Relaxed surfaces of HfIr5Ga2 (I4/mmm)

Miller indices refer to the conventional cell with roughly a = 4.0 Å, c = 14.1 Å. A slab's termination, or an adsorbate's site, needn't be the most stable one. Unless it was free, the lattice is the bulk crystal's, which may come from another functional.

A (001) slab (4 Ga, 2 Hf and 10 Ir atoms), relaxed in RPBE:
16
Lattice="4.1122 0 0 0 4.1122 0 0 0 29.3704" pbc="T T F"
Ga 0 0 7.636
Ir 2.056 0 9.208
Ir 0 2.056 9.208
Hf 0 0 11.063
Ir 2.056 2.056 11.104
Ir 2.056 0 13.027
Ir 0 2.056 13.027
Ga 0 0 14.676
Ga 2.056 2.056 14.695
Ir 2.056 0 16.344
Ir 0 2.056 16.344
Ir 0 0 18.266
Hf 2.056 2.056 18.307
Ir 2.056 0 20.163
Ir 0 2.056 20.163
Ga 2.056 2.056 21.735

A (001) slab with CO added as an adsorbate (1 C, 8 Ga, 4 Hf, 20 Ir and 1 O atoms), relaxed in RPBE with the first 26 atoms held:
34
Lattice="4.1122 4.1122 0 -4.1122 4.1122 0 0 0 29.3704" pbc="T T F"
Ga 0 0 6.386
Ga 0 4.112 6.386
Ir 0 2.056 7.958
Ir -2.056 4.112 7.958
Ir 2.056 4.112 7.958
Ir 0 6.168 7.958
Hf 0 0 9.813
Hf 0 4.112 9.813
Ir -2.056 2.056 9.854
Ir 2.056 2.056 9.854
Ir 0 2.056 11.777
Ir -2.056 4.112 11.777
Ir 2.056 4.112 11.777
Ir 0 6.168 11.777
Ga 0 0 13.426
Ga -2.056 2.056 13.445
Ga 2.056 2.056 13.445
Ga 0 4.112 13.426
Ir 0 2.056 15.094
Ir -2.056 4.112 15.094
Ir 2.056 4.112 15.094
Ir 0 6.168 15.094
Ir 0 0 17.016
Ir 0 4.112 17.016
Hf -2.056 2.056 17.057
Hf 2.056 2.056 17.057
Ir 2.04 4.112 18.825
Ir 0.02 2.091 18.895
Ir 0.02 6.133 18.895
Ir -2.117 4.112 19.215
Ga 2.189 2.324 20.491
Ga 2.189 5.9 20.491
C -2.873 4.112 20.928
O -3.311 4.112 22.024

A (001) slab with CO added as an adsorbate (1 C, 8 Ga, 4 Hf, 20 Ir and 1 O atoms), relaxed in RPBE with the first 26 atoms held:
34
Lattice="4.1122 4.1122 0 -4.1122 4.1122 0 0 0 29.3704" pbc="T T F"
Ga 0 0 6.386
Ga 0 4.112 6.386
Ir 0 2.056 7.958
Ir -2.056 4.112 7.958
Ir 2.056 4.112 7.958
Ir 0 6.168 7.958
Hf 0 0 9.813
Hf 0 4.112 9.813
Ir -2.056 2.056 9.854
Ir 2.056 2.056 9.854
Ir 0 2.056 11.777
Ir -2.056 4.112 11.777
Ir 2.056 4.112 11.777
Ir 0 6.168 11.777
Ga 0 0 13.426
Ga -2.056 2.056 13.445
Ga 2.056 2.056 13.445
Ga 0 4.112 13.426
Ir 0 2.056 15.094
Ir -2.056 4.112 15.094
Ir 2.056 4.112 15.094
Ir 0 6.168 15.094
Ir 0 0 17.016
Ir 0 4.112 17.016
Hf -2.056 2.056 17.057
Hf 2.056 2.056 17.057
Ir 0 2.025 18.971
Ir -2.085 4.112 18.97
Ir 2.086 4.112 18.97
Ir 0 6.199 18.969
C 0.001 0.002 19.996
Ga -2.056 2.056 20.556
Ga -2.054 6.168 20.556
O 0 0 21.239
